Relaxed surfaces of Rh3In5TeGa (Fmm2)

Miller indices refer to the conventional cell with roughly a = 13.2 Å, b = 13.2 Å, c = 9.3 Å. A slab's termination, or an adsorbate's site, needn't be the most stable one. Unless it was free, the lattice is the bulk crystal's, which may come from another functional.

A (100) slab (4 Ga, 20 In, 12 Rh and 4 Te atoms), relaxed in RPBE:
40
Lattice="8.211 0 0 -2.7238 7.7461 0 0 0 27.8149" pbc="T T F"
In 3.97 0.012 7.399
Te 4.565 6.289 8.136
Rh 6.353 1.034 8.307
Rh -0.98 6.541 8.28
Ga 0.751 1.079 8.655
In 4.306 2.807 8.935
In 1.114 4.794 8.914
Rh 1.813 2.573 10.466
Rh 3.56 5 10.467
In 6.362 5.15 10.506
In 7.245 2.399 10.579
In 2.765 7.631 10.572
In -0.146 7.688 10.664
In 4.042 2.754 12.175
In 1.256 4.747 12.167
Ga 0.76 1.133 12.592
Te 4.513 6.34 12.799
Rh 6.349 1.145 12.933
Rh -1.021 6.373 12.937
In 6.764 3.744 13.893
In 1.297 7.617 13.922
Rh 4.446 2.5 14.878
Rh 0.881 5.018 14.881
Te 1.769 2.467 15.015
Ga 3.504 5.006 15.223
In 6.724 0.874 15.647
In -1.426 6.627 15.64
In 0.022 3.758 17.243
In 5.322 3.815 17.15
In 1.778 6.272 17.236
Rh 0.816 1.127 17.348
In 3.618 1.277 17.309
Rh 4.557 6.446 17.349
In 6.582 0.921 18.901
In -1.161 6.68 18.88
Ga 3.494 4.953 19.16
Rh 4.487 2.668 19.534
Rh 0.886 4.907 19.508
Te 1.821 2.416 19.679
In 6.713 3.885 20.416

A (100) slab with O added as an adsorbate (4 Ga, 20 In, 1 O, 12 Rh and 4 Te atoms), relaxed in RPBE with the first 27 atoms held:
41
Lattice="8.211 0 0 -2.7238 7.7461 0 0 0 27.8149" pbc="T T F"
In 3.97 0.012 6.149
Te 4.565 6.289 6.886
Rh -0.98 6.541 7.03
Rh 6.353 1.034 7.057
Ga 0.751 1.079 7.405
In 4.306 2.807 7.685
In 1.114 4.794 7.664
Rh 1.813 2.573 9.216
Rh 3.56 5 9.217
In 7.245 2.399 9.329
In 6.362 5.15 9.256
In 2.765 7.631 9.322
In -0.146 7.688 9.414
In 4.042 2.754 10.925
In 1.256 4.747 10.917
Ga 0.76 1.133 11.342
Te 4.513 6.34 11.549
Rh 6.349 1.145 11.683
Rh -1.021 6.373 11.687
In 6.764 3.744 12.643
In 1.297 7.617 12.672
Rh 4.446 2.5 13.628
Rh 0.881 5.018 13.631
Te 1.769 2.467 13.765
Ga 3.504 5.006 13.973
In 6.724 0.874 14.397
In -1.426 6.627 14.39
In 5.201 3.786 15.94
Rh 4.552 6.422 15.936
In 3.607 1.179 16.039
In -0.055 3.735 15.96
In 1.804 6.155 16.037
Rh 0.773 1.095 16.137
In 6.571 0.784 17.763
In -1.346 6.654 17.781
Ga 3.518 5.019 18.138
Rh 4.432 2.612 18.268
Rh 0.823 4.831 18.26
Te 1.786 2.357 18.394
O 4.566 6.566 18.579
In 6.695 3.759 19.113

A (100) slab with O added as an adsorbate (4 Ga, 20 In, 1 O, 12 Rh and 4 Te atoms), relaxed in RPBE with the first 27 atoms held:
41
Lattice="8.211 0 0 -2.7238 7.7461 0 0 0 27.8149" pbc="T T F"
In 3.97 0.012 6.149
Te 4.565 6.289 6.886
Rh -0.98 6.541 7.03
Rh 6.353 1.034 7.057
Ga 0.751 1.079 7.405
In 4.306 2.807 7.685
In 1.114 4.794 7.664
Rh 1.813 2.573 9.216
Rh 3.56 5 9.217
In 7.245 2.399 9.329
In 6.362 5.15 9.256
In 2.765 7.631 9.322
In -0.146 7.688 9.414
In 4.042 2.754 10.925
In 1.256 4.747 10.917
Ga 0.76 1.133 11.342
Te 4.513 6.34 11.549
Rh 6.349 1.145 11.683
Rh -1.021 6.373 11.687
In 6.764 3.744 12.643
In 1.297 7.617 12.672
Rh 4.446 2.5 13.628
Rh 0.881 5.018 13.631
Te 1.769 2.467 13.765
Ga 3.504 5.006 13.973
In 6.724 0.874 14.397
In -1.426 6.627 14.39
In 5.27 3.81 15.896
In 1.816 6.224 15.936
Rh 0.83 1.176 16.01
In 3.602 1.259 16.05
In -0.013 3.804 16.033
Rh 4.58 6.486 16.089
In -1.255 6.796 17.667
In 6.066 0.45 17.972
Ga 3.845 5.108 18.148
Te 1.819 2.544 18.329
Rh 4.451 2.678 18.272
Rh 0.799 5.132 18.311
In 6.746 3.809 18.968
O 2.543 6.193 18.959

A (100) slab with O added as an adsorbate (4 Ga, 20 In, 1 O, 12 Rh and 4 Te atoms), relaxed in RPBE with the first 27 atoms held:
41
Lattice="8.211 0 0 -2.7238 7.7461 0 0 0 27.8149" pbc="T T F"
In 3.97 0.012 6.149
Te 4.565 6.289 6.886
Rh -0.98 6.541 7.03
Rh 6.353 1.034 7.057
Ga 0.751 1.079 7.405
In 4.306 2.807 7.685
In 1.114 4.794 7.664
Rh 1.813 2.573 9.216
Rh 3.56 5 9.217
In 7.245 2.399 9.329
In 6.362 5.15 9.256
In 2.765 7.631 9.322
In -0.146 7.688 9.414
In 4.042 2.754 10.925
In 1.256 4.747 10.917
Ga 0.76 1.133 11.342
Te 4.513 6.34 11.549
Rh 6.349 1.145 11.683
Rh -1.021 6.373 11.687
In 6.764 3.744 12.643
In 1.297 7.617 12.672
Rh 4.446 2.5 13.628
Rh 0.881 5.018 13.631
Te 1.769 2.467 13.765
Ga 3.504 5.006 13.973
In 6.724 0.874 14.397
In -1.426 6.627 14.39
In 5.245 3.776 15.91
In 3.59 1.182 16.004
In -0.02 3.738 15.994
Rh 4.545 6.444 16.007
Rh 0.772 1.071 16.149
In 1.812 6.171 16.088
In 6.579 0.932 17.61
In -1.277 6.585 17.781
Ga 3.797 5.063 18.105
Rh 4.443 2.526 18.25
Rh 0.894 4.795 18.284
Te 1.834 2.337 18.398
O 5.299 5.612 19.15
In 6.671 3.823 19.246

A (100) slab with CO added as an adsorbate (1 C, 4 Ga, 20 In, 1 O, 12 Rh and 4 Te atoms), relaxed in RPBE with the first 27 atoms held:
42
Lattice="8.211 0 0 -2.7238 7.7461 0 0 0 27.8149" pbc="T T F"
In 3.97 0.012 6.149
Te 4.565 6.289 6.886
Rh -0.98 6.541 7.03
Rh 6.353 1.034 7.057
Ga 0.751 1.079 7.405
In 4.306 2.807 7.685
In 1.114 4.794 7.664
Rh 1.813 2.573 9.216
Rh 3.56 5 9.217
In 7.245 2.399 9.329
In 6.362 5.15 9.256
In 2.765 7.631 9.322
In -0.146 7.688 9.414
In 4.042 2.754 10.925
In 1.256 4.747 10.917
Ga 0.76 1.133 11.342
Te 4.513 6.34 11.549
Rh 6.349 1.145 11.683
Rh -1.021 6.373 11.687
In 6.764 3.744 12.643
In 1.297 7.617 12.672
Rh 4.446 2.5 13.628
Rh 0.881 5.018 13.631
Te 1.769 2.467 13.765
Ga 3.504 5.006 13.973
In 6.724 0.874 14.397
In -1.426 6.627 14.39
In 5.345 3.836 15.885
In 1.798 6.29 15.978
Rh 0.822 1.136 16.072
In 3.625 1.296 16.06
In 0.046 3.812 16.084
Rh 4.559 6.465 16.116
In 6.591 0.978 17.623
In -1.165 6.703 17.603
Ga 3.512 5.007 17.957
Rh 4.5 2.714 18.263
Te 1.826 2.458 18.394
Rh 0.922 5.097 18.497
In 6.692 3.951 19.192
C 1.393 5.984 20.097
O 1.653 6.522 21.097

A (311) slab (4 Ga, 20 In, 12 Rh and 4 Te atoms), relaxed in RPBE with the first 20 atoms held:
40
Lattice="8.211 0 0 -0.0199 13.4312 0 0 0 22.1421" pbc="T T F"
Ga 3.54 6.743 9.584
Rh 6.333 11.22 9.613
Rh 6.301 2.333 9.748
In 0.911 2.316 9.758
Rh 0.866 6.894 9.874
Ga 0.796 11.396 9.888
In 6.794 5.124 10.015
In 6.751 8.487 10.074
In 3.985 3.403 11.013
In 5.383 0.025 11.086
In 2.475 0.079 11.056
In 4.051 10.218 11.079
In 1.283 5.136 12.017
In 1.241 8.497 12.077
Rh 7.184 6.71 12.228
Te 7.245 2.299 12.348
In 7.284 11.437 12.257
Te 4.502 6.79 12.372
Rh 1.803 11.205 12.392
Rh 1.716 2.384 12.489
In 6.961 3.658 7.207
In 5.332 6.878 7.331
In 3.846 1.798 8.178
In 1.786 4.837 8.196
In 3.902 11.796 8.235
Te 7.242 0.025 8.417
Te 1.789 8.92 8.447
Rh 1.703 13.418 8.478
Rh 4.543 4.513 8.552
Rh 4.411 9.05 8.712
Ga 0.812 0.094 13.418
Rh 3.624 4.468 13.431
Rh 3.58 9.059 13.531
Rh 6.315 0.153 13.594
Ga 6.153 4.759 13.552
In 4.049 1.75 13.959
In 6.388 8.777 14.015
In 4.315 11.713 13.986
In 1.239 9.877 14.895
In 2.875 6.655 15.043

A (311) slab (4 Ga, 20 In, 12 Rh and 4 Te atoms), relaxed in RPBE with the first 22 atoms held:
40
Lattice="8.211 0 0 -0.0199 13.4312 0 0 0 22.1421" pbc="T T F"
In 2.875 6.655 5.849
In 1.239 9.877 5.997
In 4.049 1.75 6.933
In 6.388 8.777 6.877
In 4.315 11.713 6.907
Rh 6.315 0.153 7.298
Ga 6.153 4.759 7.34
Rh 3.58 9.059 7.361
Ga 0.812 0.094 7.474
Rh 3.624 4.468 7.461
Rh 1.716 2.384 8.403
Te 7.245 2.299 8.544
Te 4.502 6.79 8.52
Rh 1.803 11.205 8.5
In 7.284 11.437 8.635
Rh 7.184 6.71 8.664
In 1.241 8.497 8.815
In 1.283 5.136 8.875
In 5.383 0.025 9.806
In 2.475 0.079 9.836
In 4.051 10.218 9.813
In 3.985 3.403 9.879
In 6.798 5.155 10.867
Rh 0.849 6.904 10.991
In 6.788 8.531 10.954
Ga 0.811 11.287 11.047
Rh 6.245 2.292 11.134
In 0.848 2.36 11.174
Ga 3.479 6.779 11.157
Rh 6.306 11.243 11.219
Rh 4.368 9.053 12.178
Rh 4.537 4.505 12.317
Rh 1.69 13.415 12.398
Te 7.238 0.012 12.458
Te 1.757 8.897 12.502
In 3.89 11.8 12.64
In 3.81 1.798 12.705
In 1.805 4.866 12.667
In 5.17 6.854 13.53
In 6.914 3.642 13.678

A (311) slab with O added as an adsorbate (4 Ga, 20 In, 1 O, 12 Rh and 4 Te atoms), relaxed in RPBE with the first 22 atoms held:
41
Lattice="8.211 0 0 -0.0199 13.4312 0 0 0 22.1421" pbc="T T F"
In 6.961 3.658 5.957
In 5.332 6.878 6.081
In 3.846 1.798 6.928
In 1.786 4.837 6.946
In 3.902 11.796 6.985
Te 7.242 0.025 7.167
Te 1.789 8.92 7.197
Rh 1.703 13.418 7.228
Rh 4.543 4.513 7.302
Rh 4.411 9.05 7.462
Ga 3.54 6.743 8.334
Rh 6.333 11.22 8.363
In 0.911 2.316 8.508
Rh 6.301 2.333 8.498
Rh 0.866 6.894 8.624
Ga 0.796 11.396 8.638
In 6.794 5.124 8.765
In 6.751 8.487 8.824
In 5.383 0.025 9.836
In 2.475 0.079 9.806
In 3.985 3.403 9.763
In 4.051 10.218 9.829
In 1.214 8.498 10.848
Rh 7.198 6.724 10.948
In 1.212 5.114 11.013
Te 4.425 6.88 10.977
Rh 1.825 11.187 11.047
In 7.294 11.343 11.024
Rh 1.756 2.347 11.212
Te 7.269 2.346 11.164
Rh 3.664 4.526 12.171
Ga 6.131 4.848 12.248
Ga 0.856 0.085 12.292
Rh 6.347 0.142 12.33
Rh 3.573 9.096 12.31
In 4.102 1.802 12.661
In 6.349 8.752 12.759
In 4.194 11.8 12.831
O 1.913 12.331 13.345
In 1.346 10.148 13.727
In 3.149 6.72 13.832

A (311) slab with O added as an adsorbate (4 Ga, 20 In, 1 O, 12 Rh and 4 Te atoms), relaxed in RPBE with the first 22 atoms held:
41
Lattice="8.211 0 0 -0.0199 13.4312 0 0 0 22.1421" pbc="T T F"
In 6.961 3.658 5.957
In 5.332 6.878 6.081
In 3.846 1.798 6.928
In 1.786 4.837 6.946
In 3.902 11.796 6.985
Te 7.242 0.025 7.167
Te 1.789 8.92 7.197
Rh 1.703 13.418 7.228
Rh 4.543 4.513 7.302
Rh 4.411 9.05 7.462
Ga 3.54 6.743 8.334
Rh 6.333 11.22 8.363
In 0.911 2.316 8.508
Rh 6.301 2.333 8.498
Rh 0.866 6.894 8.624
Ga 0.796 11.396 8.638
In 6.794 5.124 8.765
In 6.751 8.487 8.824
In 5.383 0.025 9.836
In 2.475 0.079 9.806
In 3.985 3.403 9.763
In 4.051 10.218 9.829
In 1.229 8.504 10.769
In 1.25 5.128 10.907
Rh 7.218 6.753 10.926
Te 4.465 6.839 10.953
In 7.233 11.226 11.031
Rh 1.771 2.369 11.183
Te 7.27 2.356 11.182
Rh 1.798 11.266 11.225
Ga 0.739 0.071 12.084
Rh 3.623 4.526 12.181
Rh 6.327 0.101 12.319
Rh 3.555 9.031 12.266
In 4.092 1.787 12.686
In 4.281 11.724 12.733
Ga 5.869 4.996 12.993
In 6.305 8.608 13.077
O 7.034 6.429 13.154
In 1.197 9.855 13.627
In 2.813 6.689 13.706

A (311) slab with O added as an adsorbate (4 Ga, 20 In, 1 O, 12 Rh and 4 Te atoms), relaxed in RPBE with the first 22 atoms held:
41
Lattice="8.211 0 0 -0.0199 13.4312 0 0 0 22.1421" pbc="T T F"
In 2.875 6.655 5.849
In 1.239 9.877 5.997
In 4.049 1.75 6.933
In 6.388 8.777 6.877
In 4.315 11.713 6.907
Rh 6.315 0.153 7.298
Ga 6.153 4.759 7.34
Rh 3.58 9.059 7.361
Ga 0.812 0.094 7.474
Rh 3.624 4.468 7.461
Rh 1.716 2.384 8.403
Te 7.245 2.299 8.544
Te 4.502 6.79 8.52
Rh 1.803 11.205 8.5
In 7.284 11.437 8.635
Rh 7.184 6.71 8.664
In 1.241 8.497 8.815
In 1.283 5.136 8.875
In 5.383 0.025 9.806
In 2.475 0.079 9.836
In 4.051 10.218 9.813
In 3.985 3.403 9.879
In 6.795 5.171 10.857
Rh 0.857 6.897 10.989
In 6.797 8.498 10.955
Ga 0.829 11.284 11
Rh 6.279 2.315 11.119
In 0.892 2.348 11.168
Ga 3.489 6.759 11.158
Rh 6.357 11.217 11.185
Rh 4.398 9.01 12.191
Rh 4.535 4.519 12.318
Te 7.278 0.032 12.37
Rh 1.628 13.354 12.39
Te 1.792 8.888 12.483
In 1.805 4.861 12.679
In 4.098 1.904 12.837
In 4.413 11.539 13.106
O 3.43 13.4 13.475
In 5.167 6.839 13.566
In 7.075 3.811 13.672

A (311) slab (4 Ga, 20 In, 12 Rh and 4 Te atoms), relaxed in RPBE with the first 22 atoms held:
40
Lattice="8.211 0 0 -0.0199 13.4312 0 0 0 22.1421" pbc="T T F"
In 6.961 3.658 5.957
In 5.332 6.878 6.081
In 3.846 1.798 6.928
In 1.786 4.837 6.946
In 3.902 11.796 6.985
Te 7.242 0.025 7.167
Te 1.789 8.92 7.197
Rh 1.703 13.418 7.228
Rh 4.543 4.513 7.302
Rh 4.411 9.05 7.462
Ga 3.54 6.743 8.334
Rh 6.333 11.22 8.363
In 0.911 2.316 8.508
Rh 6.301 2.333 8.498
Rh 0.866 6.894 8.624
Ga 0.796 11.396 8.638
In 6.794 5.124 8.765
In 6.751 8.487 8.824
In 5.383 0.025 9.836
In 2.475 0.079 9.806
In 3.985 3.403 9.763
In 4.051 10.218 9.829
In 1.204 8.475 10.817
In 1.205 5.113 11.033
Rh 7.189 6.712 10.96
Te 4.425 6.866 10.992
In 7.252 11.252 11.022
Te 7.299 2.294 11.153
Rh 1.784 2.359 11.193
Rh 1.808 11.262 11.206
Ga 0.781 0.042 12.119
Rh 3.647 4.503 12.175
Rh 6.343 0.106 12.325
Ga 6.121 4.837 12.275
Rh 3.53 9.066 12.278
In 4.113 1.778 12.703
In 4.311 11.713 12.744
In 6.329 8.733 12.772
In 1.193 9.881 13.651
In 3.036 6.689 13.804

A (311) slab with CO added as an adsorbate (1 C, 4 Ga, 20 In, 1 O, 12 Rh and 4 Te atoms), relaxed in RPBE with the first 22 atoms held:
42
Lattice="8.211 0 0 -0.0199 13.4312 0 0 0 22.1421" pbc="T T F"
In 6.961 3.658 5.957
In 5.332 6.878 6.081
In 3.846 1.798 6.928
In 1.786 4.837 6.946
In 3.902 11.796 6.985
Te 7.242 0.025 7.167
Te 1.789 8.92 7.197
Rh 1.703 13.418 7.228
Rh 4.543 4.513 7.302
Rh 4.411 9.05 7.462
Ga 3.54 6.743 8.334
Rh 6.333 11.22 8.363
In 0.911 2.316 8.508
Rh 6.301 2.333 8.498
Rh 0.866 6.894 8.624
Ga 0.796 11.396 8.638
In 6.794 5.124 8.765
In 6.751 8.487 8.824
In 5.383 0.025 9.836
In 2.475 0.079 9.806
In 3.985 3.403 9.763
In 4.051 10.218 9.829
In 1.2 8.474 10.807
In 1.201 5.105 11.038
Rh 7.188 6.71 10.958
Te 4.423 6.862 10.99
In 7.225 11.247 11.039
Te 7.254 2.306 11.141
Rh 1.741 2.344 11.197
Rh 1.777 11.265 11.2
Ga 0.766 0.044 12.097
Rh 3.644 4.507 12.174
Ga 6.117 4.845 12.296
Rh 3.525 9.064 12.268
Rh 6.321 0.107 12.545
In 4.057 1.81 12.71
In 4.25 11.717 12.687
In 6.322 8.726 12.766
In 1.162 9.865 13.639
In 3.008 6.69 13.797
C 6.722 0.098 14.384
O 6.957 0.088 15.526

A (311) slab with CO added as an adsorbate (1 C, 4 Ga, 20 In, 1 O, 12 Rh and 4 Te atoms), relaxed in RPBE with the first 22 atoms held:
42
Lattice="8.211 0 0 -0.0199 13.4312 0 0 0 22.1421" pbc="T T F"
In 2.875 6.655 5.849
In 1.239 9.877 5.997
In 4.049 1.75 6.933
In 6.388 8.777 6.877
In 4.315 11.713 6.907
Rh 6.315 0.153 7.298
Ga 6.153 4.759 7.34
Rh 3.58 9.059 7.361
Ga 0.812 0.094 7.474
Rh 3.624 4.468 7.461
Rh 1.716 2.384 8.403
Te 7.245 2.299 8.544
Te 4.502 6.79 8.52
Rh 1.803 11.205 8.5
In 7.284 11.437 8.635
Rh 7.184 6.71 8.664
In 1.241 8.497 8.815
In 1.283 5.136 8.875
In 5.383 0.025 9.806
In 2.475 0.079 9.836
In 4.051 10.218 9.813
In 3.985 3.403 9.879
In 6.817 5.162 10.872
Rh 0.858 6.902 10.982
In 6.803 8.512 10.966
Rh 6.254 2.302 11.127
Ga 0.827 11.28 11.074
In 0.867 2.334 11.194
Ga 3.489 6.759 11.165
Rh 6.321 11.229 11.208
Rh 4.391 9.042 12.169
Rh 4.539 4.526 12.305
Te 7.252 0.009 12.416
Te 1.781 8.87 12.511
In 3.934 11.738 12.633
In 3.847 1.857 12.678
In 1.795 4.857 12.673
Rh 1.815 13.416 12.652
In 5.129 6.851 13.579
In 6.958 3.69 13.672
C 1.7 13.308 14.526
O 1.605 13.25 15.686

A (101) slab (4 Ga, 20 In, 12 Rh and 4 Te atoms), relaxed in RPBE with the first 20 atoms held:
40
Lattice="8.2414 0 0 0 13.4004 0 0 0 22.1421" pbc="T T F"
Ga 0.879 0 9.596
Rh 3.619 4.51 9.65
Rh 3.619 8.89 9.65
Rh 6.425 0 9.828
In 6.463 4.409 9.774
In 6.463 8.991 9.774
In 4.252 1.722 10.081
In 4.252 11.679 10.081
In 1.466 3.35 11.019
In 1.466 10.05 11.019
Te 0.053 6.7 11.05
Ga 3.003 6.7 11.092
In 6.919 1.722 11.96
In 6.919 11.679 11.96
In 4.726 4.628 12.239
In 4.726 8.773 12.239
Rh 4.678 0 12.309
Te 1.912 0 12.359
Rh 7.538 4.51 12.411
Rh 7.538 8.89 12.411
Te 2.558 0 7.288
In 1.251 4.917 8.13
In 1.251 8.483 8.13
In 7.498 1.979 8.292
In 7.498 11.422 8.292
Te 4.663 6.7 8.428
Rh 2.005 2.192 8.607
Rh 7.425 6.7 8.576
Rh 2.005 11.209 8.607
Ga 6.428 6.7 13.447
Rh 0.907 2.229 13.536
Rh 3.665 6.7 13.527
Rh 0.907 11.171 13.536
In 1.665 4.911 13.942
In 1.665 8.489 13.942
In 3.743 2.039 13.995
In 3.743 11.361 13.995
Ga 0.265 0 14.707
In 6.77 3.072 14.864
In 6.77 10.329 14.864

A (101) slab (4 Ga, 20 In, 12 Rh and 4 Te atoms), relaxed in RPBE with the first 21 atoms held:
40
Lattice="8.2414 0 0 0 13.4004 0 0 0 22.1421" pbc="T T F"
Te 2.558 0 6.038
In 1.251 4.917 6.88
In 1.251 8.483 6.88
In 7.498 1.979 7.042
In 7.498 11.422 7.042
Te 4.663 6.7 7.178
Rh 7.425 6.7 7.326
Rh 2.005 2.192 7.357
Rh 2.005 11.209 7.357
Ga 0.879 0 8.346
Rh 3.619 4.51 8.4
Rh 3.619 8.89 8.4
In 6.463 4.409 8.524
In 6.463 8.991 8.524
Rh 6.425 0 8.578
In 4.252 1.722 8.831
In 4.252 11.679 8.831
In 1.466 3.35 9.769
Te 0.053 6.7 9.8
Ga 3.003 6.7 9.842
In 1.466 10.05 9.769
In 6.885 1.66 10.772
In 6.885 11.74 10.772
Te 1.939 0 10.945
Rh 4.623 0 10.96
In 4.696 4.429 11.027
In 4.696 8.972 11.027
Rh 7.541 4.508 11.134
Rh 7.541 8.892 11.134
Ga 6.331 6.7 12.059
Rh 3.707 6.7 12.211
Rh 0.921 2.21 12.268
Rh 0.921 11.191 12.268
In 1.684 4.912 12.669
In 1.684 8.488 12.669
In 3.716 1.966 12.767
In 3.716 11.435 12.767
Ga 0.486 0 13.45
In 6.816 3.101 13.619
In 6.816 10.3 13.619

A (101) slab (4 Ga, 20 In, 12 Rh and 4 Te atoms), relaxed in RPBE with the first 23 atoms held:
40
Lattice="8.2414 0 0 0 13.4004 0 0 0 22.1421" pbc="T T F"
In 6.77 3.072 6.028
In 6.77 10.329 6.028
Ga 0.265 0 6.185
In 3.743 2.039 6.897
In 3.743 11.361 6.897
In 1.665 4.911 6.95
In 1.665 8.489 6.95
Rh 0.907 2.229 7.357
Rh 3.665 6.7 7.365
Ga 6.428 6.7 7.445
Rh 0.907 11.171 7.357
Te 1.912 0 8.533
Rh 7.538 4.51 8.482
Rh 7.538 8.89 8.482
Rh 4.678 0 8.583
In 4.726 4.628 8.653
In 4.726 8.773 8.653
In 6.919 1.722 8.933
In 6.919 11.679 8.933
Te 0.053 6.7 9.842
Ga 3.003 6.7 9.8
In 1.466 3.35 9.873
In 1.466 10.05 9.873
In 4.33 1.716 10.924
In 4.33 11.685 10.924
Rh 6.556 0 11.004
Ga 0.933 0 11.13
In 6.381 4.371 11.221
Rh 3.547 4.559 11.206
Rh 3.547 8.841 11.206
In 6.381 9.029 11.221
Rh 2.023 2.2 12.266
Rh 7.388 6.7 12.312
Rh 2.023 11.201 12.266
Te 4.619 6.7 12.477
In 7.562 1.932 12.603
In 7.562 11.469 12.603
In 1.209 4.919 12.753
In 1.209 8.482 12.753
Te 2.532 0 13.575

A (101) slab with O added as an adsorbate (4 Ga, 20 In, 1 O, 12 Rh and 4 Te atoms), relaxed in RPBE with the first 21 atoms held:
41
Lattice="8.2414 0 0 0 13.4004 0 0 0 22.1421" pbc="T T F"
Te 2.558 0 6.038
In 1.251 4.917 6.88
In 1.251 8.483 6.88
In 7.498 1.979 7.042
In 7.498 11.422 7.042
Te 4.663 6.7 7.178
Rh 7.425 6.7 7.326
Rh 2.005 2.192 7.357
Rh 2.005 11.209 7.357
Ga 0.879 0 8.346
Rh 3.619 4.51 8.4
Rh 3.619 8.89 8.4
In 6.463 4.409 8.524
In 6.463 8.991 8.524
Rh 6.425 0 8.578
In 4.252 1.722 8.831
In 4.252 11.679 8.831
In 1.466 3.35 9.769
Te 0.053 6.7 9.8
Ga 3.003 6.7 9.842
In 1.466 10.05 9.769
In 6.896 1.652 10.779
In 6.874 11.724 10.826
Te 1.931 13.387 10.93
In 4.689 4.415 11.037
In 4.738 8.887 11.031
Rh 7.567 9.013 11.017
Rh 4.626 13.399 10.951
Rh 7.541 4.512 11.155
Rh 3.709 6.679 12.216
Rh 0.94 2.188 12.278
Ga 6.369 6.575 12.339
Rh 0.965 11.166 12.304
In 1.701 4.877 12.646
In 1.603 8.417 12.721
In 3.73 1.95 12.771
In 3.728 11.431 12.765
O 7.492 7.925 13.103
Ga 0.589 13.38 13.486
In 6.835 3.105 13.622
In 6.92 10.109 13.722

A (101) slab with O added as an adsorbate (4 Ga, 20 In, 1 O, 12 Rh and 4 Te atoms), relaxed in RPBE with the first 21 atoms held:
41
Lattice="8.2414 0 0 0 13.4004 0 0 0 22.1421" pbc="T T F"
Te 2.558 0 6.038
In 1.251 4.917 6.88
In 1.251 8.483 6.88
In 7.498 1.979 7.042
In 7.498 11.422 7.042
Te 4.663 6.7 7.178
Rh 7.425 6.7 7.326
Rh 2.005 2.192 7.357
Rh 2.005 11.209 7.357
Ga 0.879 0 8.346
Rh 3.619 4.51 8.4
Rh 3.619 8.89 8.4
In 6.463 4.409 8.524
In 6.463 8.991 8.524
Rh 6.425 0 8.578
In 4.252 1.722 8.831
In 4.252 11.679 8.831
In 1.466 3.35 9.769
Te 0.053 6.7 9.8
Ga 3.003 6.7 9.842
In 1.466 10.05 9.769
In 6.857 1.725 10.78
In 6.888 11.753 10.781
Te 1.875 0.01 11
In 4.698 4.469 11.019
In 4.687 8.967 10.999
Rh 4.615 13.383 10.953
Rh 7.525 4.517 11.142
Rh 7.538 8.903 11.121
Ga 6.332 6.721 12.057
Rh 0.952 2.271 12.203
Rh 3.706 6.719 12.215
Rh 0.909 11.175 12.292
In 3.743 2.009 12.647
In 1.655 4.948 12.642
In 1.678 8.494 12.683
In 3.719 11.424 12.742
In 6.687 10.169 13.598
Ga 0.378 12.978 13.804
In 6.87 2.985 13.955
O 0.18 1.342 14.162

A (101) slab with CO added as an adsorbate (1 C, 4 Ga, 20 In, 1 O, 12 Rh and 4 Te atoms), relaxed in RPBE with the first 23 atoms held:
42
Lattice="8.2414 0 0 0 13.4004 0 0 0 22.1421" pbc="T T F"
In 6.77 3.072 6.028
In 6.77 10.329 6.028
Ga 0.265 0 6.185
In 3.743 2.039 6.897
In 3.743 11.361 6.897
In 1.665 4.911 6.95
In 1.665 8.489 6.95
Rh 0.907 2.229 7.357
Rh 3.665 6.7 7.365
Ga 6.428 6.7 7.445
Rh 0.907 11.171 7.357
Te 1.912 0 8.533
Rh 7.538 4.51 8.482
Rh 7.538 8.89 8.482
Rh 4.678 0 8.583
In 4.726 4.628 8.653
In 4.726 8.773 8.653
In 6.919 1.722 8.933
In 6.919 11.679 8.933
Te 0.053 6.7 9.842
Ga 3.003 6.7 9.8
In 1.466 3.35 9.873
In 1.466 10.05 9.873
In 4.346 1.7 10.928
In 4.346 11.699 10.928
Rh 6.569 0 11.015
Ga 0.933 13.399 11.116
Rh 3.565 4.542 11.176
Rh 3.566 8.857 11.176
In 6.391 4.385 11.252
In 6.39 9.015 11.251
Rh 2.04 2.182 12.266
Rh 2.041 11.216 12.268
Te 4.528 6.7 12.446
Rh 7.554 6.701 12.543
In 7.584 1.916 12.628
In 7.584 11.483 12.627
In 1.272 4.81 12.738
In 1.273 8.589 12.737
Te 2.55 -0.001 13.581
C 7.314 6.704 14.391
O 7.173 6.708 15.548

A (101) slab with CO added as an adsorbate (1 C, 4 Ga, 20 In, 1 O, 12 Rh and 4 Te atoms), relaxed in RPBE with the first 21 atoms held:
42
Lattice="8.2414 0 0 0 13.4004 0 0 0 22.1421" pbc="T T F"
Te 2.558 0 6.038
In 1.251 4.917 6.88
In 1.251 8.483 6.88
In 7.498 1.979 7.042
In 7.498 11.422 7.042
Te 4.663 6.7 7.178
Rh 7.425 6.7 7.326
Rh 2.005 2.192 7.357
Rh 2.005 11.209 7.357
Ga 0.879 0 8.346
Rh 3.619 4.51 8.4
Rh 3.619 8.89 8.4
In 6.463 4.409 8.524
In 6.463 8.991 8.524
Rh 6.425 0 8.578
In 4.252 1.722 8.831
In 4.252 11.679 8.831
In 1.466 3.35 9.769
Te 0.053 6.7 9.8
Ga 3.003 6.7 9.842
In 1.466 10.05 9.769
In 6.883 1.653 10.773
In 6.883 11.747 10.773
Te 1.925 0 10.939
Rh 4.612 0 10.96
In 4.674 4.423 11.049
In 4.674 8.977 11.049
Rh 7.518 4.52 11.123
Rh 7.518 8.881 11.123
Ga 6.335 6.7 12.035
Rh 0.915 2.204 12.275
Rh 0.915 11.197 12.275
Rh 3.695 6.7 12.436
In 1.663 4.858 12.637
In 1.663 8.543 12.637
In 3.705 1.953 12.771
In 3.705 11.448 12.771
Ga 0.515 0 13.477
In 6.796 3.1 13.613
In 6.796 10.3 13.613
C 4.055 6.7 14.288
O 4.263 6.7 15.435
